Relaxed structures: In0.375Al0.625As/In0.375Ga0.625As on InP(001)

Each layer is strained to the substrate's lattice, and an alloy is one quasirandom cell.

A superlattice of the two layers (Al15As48Ga15In18), relaxed in r2SCAN:
96
Lattice="8.3226 0 0 0 8.3226 0 0 0 34.485" pbc="T T T"
Al 0 4.242 0.646
Al 4.161 4.232 0.678
In 0 8.234 0.689
Al 4.161 8.238 0.666
As 2.076 4.301 2.014
As 6.247 4.301 2.014
As 2.198 8.196 2.133
As 6.124 8.196 2.133
In 2.117 2.121 3.5
In 6.206 2.121 3.5
Al 2.112 6.21 3.566
Al 6.211 6.21 3.566
As 0 6.238 4.871
As 0 2.077 5.006
As 4.161 6.125 4.985
As 4.161 2.186 5.121
In 0 4.191 6.519
Al 4.161 4.186 6.517
In 0 8.286 6.517
In 4.161 8.288 6.514
As 2.191 4.172 7.994
As 6.131 4.172 7.994
As 2.08 8.318 8.105
As 6.242 8.318 8.105
Al 2.113 2.114 9.392
Al 6.21 2.114 9.392
Al 2.113 6.215 9.386
Al 6.21 6.215 9.386
As 0 2.196 10.704
As 0 6.125 10.665
As 4.161 2.077 10.817
As 4.161 6.248 10.78
Al 4.161 4.184 12.147
In 0 8.302 12.139
Al 0 4.184 12.161
Al 4.161 8.301 12.179
As 2.094 4.243 13.506
As 6.228 4.243 13.506
As 2.172 8.244 13.618
As 6.151 8.244 13.618
Al 2.109 6.209 14.993
Al 6.213 6.209 14.993
In 2.115 2.117 15.064
In 6.208 2.117 15.064
As 0 6.159 16.305
As 4.161 6.222 16.407
As 0 2.173 16.586
As 4.161 2.083 16.688
Ga 4.161 4.24 17.908
Ga 0 4.255 17.876
In 0 8.238 17.925
Ga 4.161 8.23 17.906
As 2.076 4.285 19.256
As 6.246 4.285 19.256
As 2.194 8.199 19.371
As 6.129 8.199 19.371
In 2.119 2.117 20.747
In 6.204 2.117 20.747
Ga 2.116 6.2 20.796
Ga 6.207 6.2 20.796
As 0 6.236 22.11
As 0 2.072 22.246
As 4.161 6.131 22.228
As 4.161 2.186 22.364
In 0 4.19 23.751
Ga 4.161 4.19 23.76
In 0 8.282 23.756
In 4.161 8.29 23.758
As 2.185 4.175 25.228
As 6.138 4.175 25.228
As 2.08 8.318 25.34
As 6.243 8.318 25.34
Ga 2.116 2.118 26.64
Ga 6.207 2.118 26.64
Ga 2.115 6.213 26.632
Ga 6.208 6.213 26.632
As 0 6.136 27.922
As 0 2.195 27.96
As 4.161 6.245 28.03
As 4.161 2.076 28.07
Ga 0 4.191 29.407
Ga 4.161 4.186 29.399
In 0 8.305 29.393
Ga 4.161 8.293 29.436
As 2.095 4.233 30.765
As 6.228 4.233 30.765
As 2.167 8.245 30.87
As 6.156 8.245 30.87
Ga 2.115 6.206 32.242
Ga 6.208 6.206 32.242
In 2.118 2.111 32.322
In 6.204 2.111 32.322
As 0 6.148 33.565
As 4.161 6.218 33.676
As 0 2.169 33.842
As 4.161 2.083 33.955
